Relaxed point defects in CuGaZnSO6 (Cc)

Each is one defect in a periodic cell, named by the atoms that it adds and removes. Nearby atoms may have rearranged, and its site needn't be the most stable one. Unless it was free, the lattice is the bulk crystal's, which may come from another functional.

One Cu vacancy (Cu5Ga6O36S6Zn6, charge -1), loosely relaxed in r2SCAN:
59
Lattice="1.376 -8.5638 5.5171 1.376 8.5638 5.5171 -10.9984 0 5.6454" pbc="T T T"
O -0.265 1.616 1.414
Ga -0.712 2.425 2.891
O -2.078 1.935 3.964
O 0.766 2.524 4.14
O -1.813 -1.694 4.186
Cu -1.996 0.118 4.172
O -5.144 2.421 4.541
Zn 0.869 -6.133 5.302
Zn -3.25 2.604 5.256
O -2.342 -4.39 5.436
O 0.773 -4.082 5.722
Ga -2.134 -2.526 5.732
O -3.324 4.539 5.818
O 0.45 6.564 6.474
O -3.502 -1.919 6.718
Cu -3.34 -0.093 6.842
O -8.862 -2.463 6.924
O -0.622 -2.473 6.872
O -3.171 1.721 6.943
O -4.785 6.093 6.949
S -7.636 -3.272 7.03
S 0.598 -3.328 6.961
S -3.537 5.289 7.061
O 1.716 -2.431 7.215
O -6.528 -2.369 7.306
O -2.454 6.186 7.371
Zn -4.679 -2.55 8.035
Zn -0.467 6.111 7.967
O 0.394 -4.224 8.133
O -7.818 -4.186 8.206
O -3.767 4.351 8.208
Ga -7.652 -6.054 8.532
O -4.687 -4.499 8.55
Ga -3.494 2.497 8.519
O -0.598 4.104 8.541
O -8.791 4.033 8.556
O -4.858 1.909 9.514
O -6.109 -6.099 9.67
O -4.522 -1.718 9.738
Cu -4.708 0.091 9.654
O -1.974 2.455 9.651
S -0.748 3.301 9.748
S -4.888 -5.264 9.782
S -8.969 3.291 9.811
O -8.56 6.867 9.764
O -7.875 2.345 10.01
O 0.372 2.417 9.985
Zn -6.064 2.569 10.8
O -5.111 -4.357 10.951
O -9.029 4.206 10.979
Ga -4.906 -2.494 11.304
O -6.019 4.519 11.325
Ga -9.079 6.12 11.323
O -6.297 -1.915 12.262
Cu -6.119 -0.093 12.425
O -5.879 1.718 12.492
Zn -7.445 -2.574 13.618
O -7.674 1.918 14.983
Cu -7.427 0.1 15.098

One Zn vacancy (Cu6Ga6O36S6Zn5, charge -2), loosely relaxed in r2SCAN:
59
Lattice="1.376 -8.5638 5.5171 1.376 8.5638 5.5171 -10.9984 0 5.6454" pbc="T T T"
Cu -0.582 -0.032 1.25
Ga -0.789 2.522 2.908
O -2.265 1.927 3.751
Cu -2.089 0.117 3.976
O -1.893 -1.687 4.129
O 0.563 2.512 4.202
O -5.19 2.352 4.562
Zn 0.965 -5.966 5.141
Zn -3.309 2.546 5.204
O -2.33 -4.353 5.358
O 0.862 -4.013 5.697
Ga -2.202 -2.489 5.696
O -3.332 4.511 5.701
O 0.599 6.718 6.639
O -0.6 -2.402 6.746
O -3.55 -1.934 6.721
Cu -3.301 -0.104 6.832
O 1.039 -6.792 6.86
S 0.598 -3.265 6.929
O -2.942 1.698 6.862
S -3.469 5.228 6.975
O -4.73 6.014 6.993
S -7.68 -3.251 7.107
O -8.974 -2.462 7.182
O -2.375 6.173 7.17
O 1.701 -2.406 7.306
O -6.636 -2.306 7.537
Zn -0.546 6.027 7.947
O 0.261 -4.191 8.054
Zn -4.752 -2.511 8.079
O -3.528 4.298 8.125
O -7.826 -4.276 8.197
Ga -7.554 -6.159 8.381
Ga -3.515 2.369 8.462
O -0.447 4.095 8.492
O -4.649 -4.477 8.618
O -8.988 4.027 8.656
O -4.938 1.828 9.32
O -8.946 -6.661 9.44
Cu -4.686 0.079 9.59
O -1.882 2.457 9.555
S -0.691 3.304 9.703
O -6.158 -5.991 9.769
S -4.889 -5.253 9.838
O -4.406 -1.732 9.786
O -8.595 6.843 9.837
S -9.127 3.273 9.925
O 0.429 2.434 10.016
O -8.075 2.375 10.203
O -5.002 -4.361 11.033
O -9.36 4.239 11.069
Ga -4.865 -2.484 11.336
O -6.115 4.753 11.326
Ga -8.967 6.051 11.402
O -6.315 -2.013 12.269
Cu -5.987 -0.198 12.474
O -5.511 1.517 12.547
Zn -7.374 -2.629 13.693
Cu -7.411 0.089 15.191

One Ga vacancy (Cu6Ga5O36S6Zn6, charge -3), loosely relaxed in r2SCAN:
59
Lattice="1.376 -8.5638 5.5171 1.376 8.5638 5.5171 -10.9984 0 5.6454" pbc="T T T"
Cu -0.326 -0.282 1.207
O -2.86 1.663 3.469
Cu -2.325 0.017 3.835
O -1.819 -1.748 4.122
O 0.842 2.7 4.193
O -5.503 2.383 4.988
Zn -3.323 2.163 5.109
O -2.461 -4.347 5.423
Zn 0.892 -6.094 5.587
O 0.601 -4.127 5.747
Ga -2.071 -2.49 5.724
O -3.466 4.335 5.793
O 0.64 6.458 6.639
O -8.623 -2.274 6.684
O -0.55 -2.3 6.798
O -3.45 -1.981 6.777
S 0.657 -3.222 6.923
Cu -3.349 -0.149 6.905
O -10.677 1.338 6.856
S -7.512 -3.2 6.98
O -3.16 1.671 6.952
S -3.516 5.159 6.981
O -4.716 6.052 6.957
O -2.349 6.002 7.159
O -6.391 -2.384 7.43
Zn -0.488 5.892 7.996
O -7.958 -4.083 8.1
Zn -4.533 -2.682 8.139
O 0.638 -3.884 8.184
O -3.694 4.329 8.227
Ga -7.866 -5.961 8.538
Ga -3.48 2.473 8.515
O -0.45 3.944 8.607
O -8.665 4.153 8.557
O -4.644 -4.584 8.751
O -4.814 1.898 9.56
O -6.364 -5.975 9.735
Cu -4.65 0.08 9.69
O -1.975 2.408 9.671
O -8.775 6.998 9.656
O -4.426 -1.729 9.792
S -8.903 3.352 9.785
O -7.774 2.391 9.909
S -0.745 3.237 9.86
S -5.093 -5.254 9.985
O 0.31 2.351 10.276
Zn -6.071 2.631 10.792
O -5.424 -4.227 11.033
O -8.74 4.284 10.993
Ga -8.942 6.14 11.232
O -5.765 4.577 11.316
Ga -4.889 -2.445 11.37
O -9.161 -2.331 12.42
O -6.187 -1.776 12.384
Cu -6.068 0.04 12.493
O -5.901 1.855 12.53
Zn -7.546 -2.526 13.532
O -7.93 2.096 14.941
Cu -7.655 0.269 15.185

One interstitial O atom (Cu6Ga6O37S6Zn6, charge -2), loosely relaxed in r2SCAN:
61
Lattice="1.376 -8.5638 5.5171 1.376 8.5638 5.5171 -10.9984 0 5.6454" pbc="T T T"
Cu -0.811 -0.182 1.194
Ga -0.805 2.476 2.853
O 0.879 2.29 3.796
O -2.084 1.947 3.985
Cu -2.124 0.112 4.174
O -2.193 -1.7 4.253
O -5.193 2.328 4.8
Zn 0.742 -6.014 5.11
O -1.713 -4.341 5.14
Zn -3.262 2.628 5.29
O -3.379 4.605 5.649
O 1.234 -4.204 5.759
Ga -2.673 -2.604 5.795
O -4.264 -3.418 6.046
O -0.461 -2.637 6.566
O 0.447 6.556 6.615
O 0.642 -6.932 6.79
S 0.745 -3.347 6.868
S -3.616 5.386 6.869
O -2.927 1.991 7.031
O -9.159 -2.693 7.13
S -7.805 -3.338 7.161
O 1.798 -2.392 7.234
Cu -2.907 0.17 7.163
O -2.499 6.255 7.179
O -2.819 -1.59 7.35
O -6.813 -2.332 7.389
Zn -4.584 -2.549 7.705
O -3.925 4.499 8.035
O 0.515 -4.234 8.09
Zn -0.683 6.091 8.073
O -7.865 -4.273 8.338
O -0.646 4.076 8.25
O -8.668 4.006 8.543
Ga -7.588 -6.12 8.639
Ga -3.44 2.713 8.584
O -4.687 -4.619 8.716
O -4.89 -1.732 9.476
Cu -4.761 0.109 9.475
O -4.783 1.977 9.522
O 0.458 2.318 9.497
S -0.598 3.337 9.524
O -8.956 -6.772 9.591
O -1.914 2.652 9.713
S -8.978 3.201 9.726
O -8.633 6.727 9.831
O -6.143 -6.172 9.872
S -4.903 -5.332 9.946
O -7.854 2.375 10.129
Zn -5.927 2.59 10.877
O -9.41 4.076 10.868
O -5.139 -4.373 11.089
Ga -5.006 -2.475 11.088
Ga -9.154 5.915 11.342
O -6.25 4.477 11.428
O -3.428 -2.309 12.189
O -6.255 -1.897 12.25
Cu -6.066 -0.091 12.433
O -5.832 1.709 12.566
Zn -7.38 -2.585 13.59
Cu -7.442 -0.023 15.262

One interstitial O atom (Cu6Ga6O37S6Zn6, charge -1, atomic moments summing to 0.9 μB), loosely relaxed in r2SCAN:
61
Lattice="1.376 -8.5638 5.5171 1.376 8.5638 5.5171 -10.9984 0 5.6454" pbc="T T T"
Cu -0.808 -0.189 1.203
Ga -0.832 2.459 2.849
O 0.852 2.326 3.779
O -2.06 1.93 4.038
Cu -2.089 0.099 4.199
O -2.116 -1.71 4.278
O -5.172 2.362 4.754
Zn 0.702 -6.068 5.086
O -1.73 -4.437 5.16
Zn -3.263 2.668 5.275
O 1.134 -4.213 5.731
O -3.336 4.616 5.706
Ga -2.44 -2.646 5.819
O -4.101 -3.32 6.141
O -0.515 -2.614 6.561
O 0.504 6.549 6.65
O 0.59 -6.938 6.783
S 0.688 -3.373 6.855
S -3.596 5.411 6.911
O -3.087 1.934 7.023
S -7.724 -3.327 7.119
O -9.06 -2.654 7.082
O 1.739 -2.432 7.234
Cu -3.033 0.138 7.157
O -2.487 6.282 7.236
O -6.705 -2.339 7.345
O -2.831 -1.586 7.366
Zn -4.579 -2.583 7.798
O 0.399 -4.253 8.056
O -3.918 4.524 8.082
Zn -0.643 6.087 8.083
O -7.789 -4.254 8.298
O -0.662 4.073 8.263
O -8.672 4.019 8.532
Ga -7.588 -6.11 8.619
Ga -3.501 2.733 8.583
O -4.669 -4.571 8.699
O -4.844 -1.718 9.516
Cu -4.794 0.119 9.518
O -4.82 1.974 9.529
O 0.418 2.258 9.457
S -0.623 3.286 9.505
O -8.952 -6.752 9.582
O -1.954 2.622 9.677
S -8.996 3.219 9.714
O -6.117 -6.157 9.821
O -8.654 6.744 9.816
S -4.894 -5.308 9.921
O -7.885 2.373 10.117
Zn -6.005 2.572 10.866
O -9.409 4.097 10.859
O -5.138 -4.368 11.074
Ga -5.002 -2.475 11.127
Ga -9.111 5.928 11.345
O -6.168 4.489 11.387
O -3.413 -2.299 12.207
O -6.284 -1.901 12.243
Cu -6.092 -0.097 12.427
O -5.853 1.701 12.551
Zn -7.409 -2.581 13.587
Cu -7.441 -0.006 15.245

One interstitial Cu atom (Cu7Ga6O36S6Zn6, charge +1), loosely relaxed in r2SCAN:
61
Lattice="1.376 -8.5638 5.5171 1.376 8.5638 5.5171 -10.9984 0 5.6454" pbc="T T T"
Cu -0.756 -0.159 1.193
Ga -0.76 2.405 2.985
O 0.879 2.341 3.927
O -1.557 -1.777 4.243
Cu -1.926 0.028 4.246
O -1.995 1.863 4.162
Cu -4.123 -1.725 4.363
Zn 0.84 -6.001 5.227
O -2.34 -4.463 5.332
Zn -3.173 2.741 5.342
O 0.674 -4.067 5.847
Ga -2.031 -2.649 5.754
O -2.907 4.642 6.167
O -3.68 -1.949 6.295
O 0.499 6.578 6.52
Cu -3.516 -0.101 6.581
O 0.696 -6.914 6.889
O -3.381 1.692 6.918
O -4.729 6.1 6.88
O -9 -2.607 7.018
S -7.685 -3.295 7.078
S 0.545 -3.345 7.113
O -0.767 -2.599 7.114
O 1.605 -2.384 7.323
O -6.657 -2.278 7.283
S -3.577 5.286 7.296
Zn -4.768 -2.417 7.881
Zn -0.422 6.011 8.025
O -2.633 6.221 8.006
O 0.453 -4.272 8.274
O -7.734 -4.192 8.273
O -4.045 4.276 8.287
O -4.677 -4.373 8.356
O -0.659 4.086 8.422
Ga -3.576 2.418 8.541
O -8.865 4.078 8.457
Ga -7.538 -6.069 8.61
O -5.834 -6.156 9.485
O -1.928 2.373 9.518
S -4.733 -5.168 9.582
O -4.404 -1.748 9.624
S -0.743 3.252 9.624
Cu -4.668 0.043 9.691
O -4.821 1.851 9.667
S -8.97 3.273 9.674
O -8.635 6.842 9.749
O -8.77 -6.623 9.777
O -3.49 -5.881 9.808
O 0.437 2.435 9.802
O -7.791 2.464 9.896
O -5.037 -4.327 10.786
Zn -6.073 2.569 10.868
O -9.232 4.139 10.87
Ga -4.888 -2.484 11.192
Ga -9.053 5.991 11.264
O -6.069 4.516 11.364
O -6.271 -1.941 12.18
Cu -6.146 -0.122 12.392
O -6.036 1.688 12.541
Zn -7.435 -2.519 13.548
Cu -7.358 0.101 15.308

One interstitial Zn atom (Cu6Ga6O36S6Zn7, charge +2), loosely relaxed in r2SCAN:
61
Lattice="1.376 -8.5638 5.5171 1.376 8.5638 5.5171 -10.9984 0 5.6454" pbc="T T T"
Cu -0.623 -0.125 1.161
Ga -0.788 2.489 2.91
O -2.103 2.016 4.013
O 0.81 2.414 3.966
O -1.817 -1.632 4.077
Cu -2.005 0.182 4.1
O -5.085 2.456 4.572
Zn 0.844 -6.024 5.163
O -2.219 -4.333 5.241
Zn -3.255 2.651 5.343
Ga -2.171 -2.471 5.619
O 0.85 -4.058 5.685
O -3.663 4.602 6.046
O 0.603 6.625 6.452
O -3.518 -1.892 6.653
O -0.679 -2.536 6.812
Cu -3.354 -0.068 6.828
O 0.848 -6.882 6.854
S 0.574 -3.299 6.9
O -8.835 -2.485 6.991
O -3.197 1.745 6.995
S -7.597 -3.315 7.093
O 1.635 -2.304 7.154
S -3.674 5.285 7.332
O -6.499 -2.426 7.389
O -5.056 6.032 7.387
O -2.633 6.266 7.493
Zn -0.553 6.119 7.887
O 0.486 -4.19 8.095
Zn -4.577 -2.518 8.062
O -7.828 -4.253 8.234
O -0.711 4.161 8.319
O -8.706 3.987 8.517
O -3.734 4.353 8.48
Ga -7.62 -6.101 8.568
O -4.667 -4.467 8.587
Ga -3.442 2.431 8.617
Zn -6.551 6.913 8.63
S -0.678 3.365 9.55
O -6 -6.232 9.552
O -1.818 2.417 9.571
O -8.827 -6.808 9.685
O -4.759 1.836 9.662
O 0.541 2.589 9.65
O -8.258 6.667 9.698
S -4.863 -5.307 9.762
O -4.467 -1.788 9.842
Cu -4.647 0.023 9.801
S -8.971 3.228 9.756
O -7.864 2.352 10.071
Zn -6.028 2.576 10.816
O -9.218 4.172 10.897
O -5.257 -4.458 10.961
Ga -4.873 -2.676 11.318
O -6.03 4.521 11.345
Ga -8.917 5.977 11.328
O -6.196 -2 12.449
Cu -6.106 -0.133 12.408
O -6.033 1.662 12.494
Zn -7.681 -2.734 13.534
Cu -7.159 -0.048 15.262

One interstitial Zn atom (Cu6Ga6O36S6Zn7, charge +1, atomic moments summing to 0.7 μB), loosely relaxed in r2SCAN:
61
Lattice="1.376 -8.5638 5.5171 1.376 8.5638 5.5171 -10.9984 0 5.6454" pbc="T T T"
Cu -0.609 -0.121 1.211
Ga -0.759 2.446 2.948
O -2.093 1.878 3.978
O 0.816 2.374 4.03
Cu -1.946 0.057 4.109
O -1.72 -1.748 4.153
O -5.092 2.415 4.48
Zn 0.85 -5.937 5.233
O -2.263 -4.416 5.316
Zn -3.26 2.553 5.277
Ga -2.155 -2.555 5.689
O 0.845 -4.014 5.772
O -3.305 4.489 5.83
O 0.577 6.626 6.549
O -3.557 -1.967 6.634
Cu -3.389 -0.148 6.804
O 0.93 -6.88 6.879
O -0.702 -2.553 6.932
O -3.22 1.657 6.948
S 0.571 -3.298 7.019
O -8.895 -2.496 6.985
O -4.799 5.985 6.998
S -7.634 -3.285 7.075
S -3.513 5.226 7.076
O -6.556 -2.362 7.348
O 1.622 -2.324 7.311
O -2.46 6.186 7.336
Zn -4.654 -2.528 8.043
Zn -0.548 6.036 7.952
O -7.812 -4.212 8.237
O 0.446 -4.237 8.172
O -3.664 4.306 8.244
O -0.599 4.072 8.406
Ga -7.641 -6.072 8.547
O -4.67 -4.484 8.528
Ga -3.455 2.432 8.535
O -8.852 4.025 8.524
Zn -6.605 7.656 9.065
O -6.028 -6.203 9.542
O -4.763 1.874 9.62
O -1.865 2.379 9.57
S -0.688 3.278 9.63
O -8.895 -6.673 9.67
S -4.857 -5.307 9.72
O -4.606 -1.76 9.783
Cu -4.711 0.053 9.753
O 0.486 2.447 9.822
S -8.988 3.239 9.756
O -8.538 6.79 9.762
O -7.832 2.397 9.979
Zn -6.019 2.614 10.793
O -5.17 -4.453 10.922
O -9.196 4.137 10.942
Ga -4.888 -2.629 11.312
O -6.055 4.538 11.341
Ga -9.003 5.973 11.334
O -6.162 -1.96 12.427
Cu -6.04 -0.114 12.402
O -6.074 1.702 12.469
Zn -7.549 -2.632 13.553
Cu -7.407 0.073 15.362

One interstitial Ga atom (Cu6Ga7O36S6Zn6, charge +1), loosely relaxed in r2SCAN:
61
Lattice="1.376 -8.5638 5.5171 1.376 8.5638 5.5171 -10.9984 0 5.6454" pbc="T T T"
Cu -0.59 -0.111 1.231
Ga -0.765 2.461 2.914
O -2.161 1.893 3.868
Cu -1.98 0.075 4.049
O 0.745 2.42 4.084
O -1.758 -1.729 4.162
O -5.176 2.391 4.557
Zn 0.811 -6.015 5.182
Zn -3.281 2.515 5.235
O -2.302 -4.389 5.369
O 0.822 -4.067 5.682
Ga -2.143 -2.527 5.715
O -3.285 4.474 5.723
O 0.602 6.637 6.588
O -3.494 -1.953 6.737
O -4.66 6.111 6.843
O 1.005 -6.873 6.866
S 0.623 -3.317 6.921
O -0.615 -2.516 6.863
O -8.863 -2.441 6.948
Cu -3.356 -0.128 6.86
O -3.183 1.681 6.933
S -7.64 -3.287 7.034
S -3.448 5.247 6.953
O 1.727 -2.383 7.154
O -2.335 6.13 7.214
O -6.515 -2.411 7.265
Zn -0.496 5.993 7.985
O 0.502 -4.221 8.102
Zn -4.667 -2.551 8.066
O -3.688 4.356 8.131
O -7.844 -4.187 8.211
Ga -3.504 2.488 8.492
O -0.562 4.043 8.472
Ga -7.646 -6.04 8.552
O -4.726 -4.489 8.607
O -8.787 3.978 8.599
Ga -6.367 7.343 9.173
O -8.985 -6.697 9.539
O -4.872 1.921 9.495
O -1.979 2.454 9.62
O -6.137 -6.113 9.704
Cu -4.819 0.099 9.671
S -0.747 3.274 9.704
O -8.518 6.784 9.749
S -4.909 -5.282 9.82
O -4.791 -1.717 9.778
S -9.018 3.224 9.839
O 0.361 2.37 9.948
O -7.918 2.329 10.134
Zn -6.039 2.564 10.805
O -5.133 -4.396 11.016
O -9.23 4.16 10.993
Ga -4.871 -2.557 11.341
O -6.123 4.509 11.309
Ga -9 6.002 11.334
Cu -6.009 -0.097 12.533
O -5.926 1.715 12.507
O -5.991 -1.959 12.665
Zn -7.531 -2.694 13.572
Cu -7.435 0.054 15.223

O in place of one Cu atom (Cu5Ga6O37S6Zn6, charge -1), loosely relaxed in r2SCAN:
60
Lattice="1.376 -8.5638 5.5171 1.376 8.5638 5.5171 -10.9984 0 5.6454" pbc="T T T"
O -0.505 -1.133 1.108
O -0.069 1.74 1.501
Ga -0.641 2.497 2.963
O -2.022 1.937 3.989
O -1.759 -1.715 4.134
Cu -1.933 0.109 4.134
O 0.767 2.714 4.267
O -5.108 2.465 4.494
Zn -3.222 2.622 5.254
Zn 0.9 -6.122 5.372
O -2.423 -4.373 5.421
O 0.712 -4.061 5.742
Ga -2.144 -2.513 5.693
O -3.317 4.549 5.877
O 0.187 6.033 6.259
O -3.54 -1.893 6.632
Cu -3.354 -0.076 6.797
O -0.675 -2.446 6.88
O -3.188 1.733 6.942
S 0.552 -3.296 6.975
O -8.84 -2.42 6.95
O -4.841 6.064 6.991
S -7.611 -3.228 7.069
S -3.591 5.271 7.122
O 1.669 -2.392 7.208
O -6.525 -2.308 7.375
O -2.53 6.18 7.49
Zn -4.649 -2.507 8.017
Zn -0.548 5.991 7.99
O 0.346 -4.175 8.16
O -7.811 -4.147 8.235
O -3.835 4.316 8.25
Ga -7.659 -6.022 8.541
O -4.69 -4.467 8.515
Ga -3.508 2.467 8.541
O -8.807 4.095 8.523
O -0.512 4.011 8.572
O -9.081 -6.568 9.471
O -6.079 -6.1 9.63
O -4.857 1.902 9.565
O -1.967 2.41 9.648
S -4.873 -5.242 9.744
O -4.439 -1.716 9.737
Cu -4.689 0.089 9.695
O -8.582 6.946 9.696
S -0.748 3.255 9.8
S -8.923 3.404 9.816
O -7.859 2.408 9.955
O 0.348 2.381 10.149
Zn -6.082 2.629 10.807
O -5.107 -4.345 10.92
O -8.819 4.345 10.948
Ga -4.919 -2.483 11.282
Ga -9.002 6.279 11.319
O -5.947 4.574 11.368
O -6.333 -1.88 12.19
Cu -6.141 -0.059 12.386
O -5.921 1.754 12.49
Zn -7.469 -2.523 13.571
Cu -7.463 0.178 15.067

O in place of one Cu atom (Cu5Ga6O37S6Zn6, charge -3), loosely relaxed in r2SCAN:
60
Lattice="1.376 -8.5638 5.5171 1.376 8.5638 5.5171 -10.9984 0 5.6454" pbc="T T T"
O 0.1 1.966 1.638
Ga -0.667 2.666 3.017
O -2.057 1.978 3.989
O -1.865 -1.687 4.135
Cu -1.992 0.146 4.117
O 0.762 2.783 4.298
O -5.144 2.454 4.555
Zn -3.23 2.616 5.306
Zn 0.967 -7.238 5.53
O 0.767 8.036 5.456
O -2.444 -4.322 5.675
Ga -2.139 -2.458 5.747
O 0.631 -3.901 5.805
O -3.338 4.555 5.828
O -3.562 -1.791 6.647
O 0.709 5.391 6.623
O -8.802 -2.373 6.809
Cu -3.347 0.013 6.868
S 0.49 -3.183 7.034
O -0.707 -2.248 6.961
O -3.118 1.815 7.043
S -7.654 -3.209 7.062
S -3.531 5.319 7.068
O 1.631 -2.331 7.376
O -2.413 6.16 7.393
O -6.552 -2.343 7.524
Zn -4.664 -2.474 8.017
Zn -0.245 5.976 8.01
O -7.972 -4.157 8.199
O 0.183 -4.064 8.217
O -3.835 4.396 8.212
O -8.84 3.924 8.328
Ga -7.787 -6.027 8.501
O -4.531 -4.43 8.524
Ga -3.509 2.567 8.636
O -0.562 3.971 8.838
O -6.075 -6.016 9.505
O -4.949 1.979 9.527
S -4.86 -5.21 9.72
O -4.43 -1.638 9.728
Cu -4.741 0.166 9.68
O -7.892 2.18 9.709
S -8.857 3.307 9.678
O -8.332 6.705 9.651
O -2.145 2.524 9.933
S -0.819 3.248 10.069
O 0.175 2.299 10.466
O -8.488 4.242 10.711
Zn -6.245 2.69 10.758
O -5.132 -4.298 10.879
Ga -9.334 6.467 11.219
Ga -4.901 -2.435 11.267
O -5.803 4.566 11.427
O -6.355 -1.908 12.146
O -3.383 -2.403 12.435
Cu -6.251 -0.07 12.408
O -6.071 1.768 12.422
Zn -7.443 -2.667 13.545
Cu -7.293 -0.061 14.903
O -7.653 1.773 15.015

O in place of one Cu atom (Cu5Ga6O37S6Zn6, charge -2, atomic moments summing to 0.9 μB), relaxed in r2SCAN:
60
Lattice="1.376 -8.5638 5.5171 1.376 8.5638 5.5171 -10.9984 0 5.6454" pbc="T T T"
O -0.143 1.702 1.706
Ga -0.729 2.616 3.053
O -2.099 1.973 4.066
O -1.846 -1.689 4.169
Cu -2.001 0.142 4.178
O 0.754 2.723 4.283
O -5.215 2.448 4.597
Zn -3.297 2.613 5.343
Zn 0.851 -7.03 5.449
O -2.35 -4.37 5.626
O 0.713 -4 5.846
Ga -2.126 -2.489 5.759
O -3.369 4.549 5.87
O 0.55 5.646 6.499
O -3.547 -1.847 6.672
O -8.83 -2.322 6.763
O -0.66 -2.317 6.938
Cu -3.357 -0.034 6.884
S -7.693 -3.181 7.036
S 0.535 -3.239 7.046
O -4.789 6.137 6.99
O -3.176 1.773 7.057
S -3.545 5.311 7.113
O 1.666 -2.363 7.375
O -2.438 6.173 7.418
O -6.583 -2.334 7.489
Zn -4.687 -2.486 8.024
Zn -0.298 6.032 8.021
O -8.061 -4.098 8.188
O 0.234 -4.094 8.249
O -8.856 3.875 8.316
O -3.807 4.384 8.266
Ga -7.799 -5.934 8.519
O -4.591 -4.432 8.561
Ga -3.478 2.549 8.647
O -0.438 3.994 8.787
O -8.272 6.721 9.541
O -6.15 -5.983 9.564
O -4.862 1.96 9.623
O -4.428 -1.659 9.736
Cu -4.682 0.145 9.7
S -8.901 3.321 9.695
S -4.911 -5.199 9.765
O -7.882 2.254 9.817
O -2.012 2.488 9.835
S -0.716 3.242 9.995
O 0.294 2.286 10.367
O 2.492 -0.388 10.684
O -8.632 4.333 10.695
Zn -6.199 2.661 10.786
O -5.168 -4.284 10.925
Ga -9.227 6.446 11.152
Ga -4.877 -2.435 11.288
O -5.877 4.562 11.415
O -6.333 -1.858 12.155
Cu -6.227 -0.041 12.422
O -6.069 1.773 12.485
Zn -7.422 -2.745 13.476
Cu -7.32 -0.061 14.883
O -7.66 1.787 14.983

O in place of one Ga atom (Cu6Ga5O37S6Zn6, charge -1), loosely relaxed in r2SCAN:
60
Lattice="1.376 -8.5638 5.5171 1.376 8.5638 5.5171 -10.9984 0 5.6454" pbc="T T T"
Cu -0.865 -0.184 1.473
O -1.468 2.245 2.833
O -2.677 1.661 3.47
Cu -2.317 -0.083 3.86
O -1.957 -1.838 4.093
O -5.258 2.331 4.682
Zn -3.303 2.427 5.13
O -2.284 -4.457 5.305
Zn 0.75 -5.905 5.618
Ga -2.084 -2.592 5.714
O -3.369 4.355 5.67
O 0.8 -4.022 5.942
O -0.577 -2.225 6.745
O -3.489 -2.014 6.681
O -8.677 -2.385 6.758
Cu -3.329 -0.187 6.78
O 0.83 6.58 6.779
O -3.142 1.627 6.858
S -3.432 5.134 6.908
O -4.656 5.968 6.919
S 0.674 -3.031 7.049
O -2.286 6.01 7.041
O -0.014 -6.986 7.055
S -7.536 -3.245 7.131
O -6.479 -2.368 7.611
Zn -0.479 5.863 7.919
Zn -4.556 -2.572 8.114
O -3.535 4.248 8.107
O -8.003 -4.115 8.265
O 0.583 -3.614 8.348
O -0.484 3.947 8.414
Ga -3.414 2.38 8.475
O -8.675 4.255 8.487
O -4.544 -4.528 8.619
Ga -7.82 -5.962 8.688
O -1.833 2.313 9.541
O -9.958 2.498 9.55
O -6.144 -6.056 9.603
S -8.82 3.342 9.642
O -4.661 1.911 9.676
S -0.646 3.198 9.662
S -4.909 -5.279 9.822
O -4.401 -1.727 9.808
Cu -4.579 0.087 9.77
O -7.564 2.574 9.757
O -8.794 7.006 9.765
O 0.508 2.372 9.929
O -8.944 -6.487 10
Zn -5.993 2.587 10.879
O -8.92 4.184 10.929
O -5.186 -4.347 10.96
Ga -8.925 6.009 11.255
Ga -4.849 -2.514 11.352
O -5.716 4.506 11.517
O -6.117 -1.837 12.392
Cu -6.132 -0.016 12.5
O -9.2 -2.079 12.575
O -6.232 1.799 12.613
Zn -7.526 -2.407 13.562
Cu -7.547 0.246 15.441

O in place of one S atom (Cu6Ga6O37S5Zn6, charge -2), loosely relaxed in r2SCAN:
60
Lattice="1.376 -8.5638 5.5171 1.376 8.5638 5.5171 -10.9984 0 5.6454" pbc="T T T"
Cu -0.544 0.063 1.474
O -2.046 1.874 3.715
O 0.81 2.65 3.972
Cu -1.658 0.023 4.081
O -1.396 -1.841 4.439
O -5.199 2.326 4.498
O -2.662 -4.44 4.932
Zn -3.19 2.372 5.096
Zn 0.525 -5.75 5.289
O -3.227 4.352 5.728
Ga -1.467 -2.946 5.989
O -0.397 -4.423 6.423
O -8.669 -2.385 6.709
Cu -3.159 -0.398 6.716
O -3.428 1.431 6.74
O -3.049 -2.238 6.757
O 0.984 -6.687 6.918
S -7.505 -3.271 6.93
S -3.487 5.122 6.943
O 0.769 6.762 6.907
O 1.679 -2.298 7
O -6.355 -2.438 7.234
O -2.381 5.961 7.355
O -0.495 -1.882 7.465
Zn -4.408 -2.609 7.981
O 0.698 -2.229 7.983
Ga 0.286 -5.468 8.119
O -7.835 -4.13 8.123
O -3.885 4.183 8.05
O -0.565 3.981 8.16
Zn -0.403 5.994 8.223
Ga -3.645 2.305 8.297
O -4.705 -4.541 8.545
Ga -7.776 -5.994 8.572
O -8.539 4.216 8.709
O 0.726 -3.865 8.929
O -1.974 2.245 9.129
S -0.86 3.21 9.388
O -4.895 1.81 9.49
O -6.168 -6.12 9.631
Cu -4.823 -0.008 9.644
O -9.132 -6.403 9.664
O -4.701 -1.818 9.703
O 0.274 2.358 9.726
S -4.918 -5.327 9.759
S -8.969 3.381 9.847
O -8.885 7.042 9.793
O -7.899 2.419 10.16
Zn -6.061 2.506 10.819
O -5.119 -4.442 10.955
O -9.121 4.276 11.07
Ga -4.942 -2.579 11.312
O -5.881 4.457 11.27
Ga -9.053 6.143 11.343
O -3.284 -2.541 12.259
O -6.213 -1.961 12.411
Cu -6.124 -0.13 12.494
O -6.038 1.695 12.558
Zn -7.627 -2.496 13.637
Cu -7.671 0.31 15.325
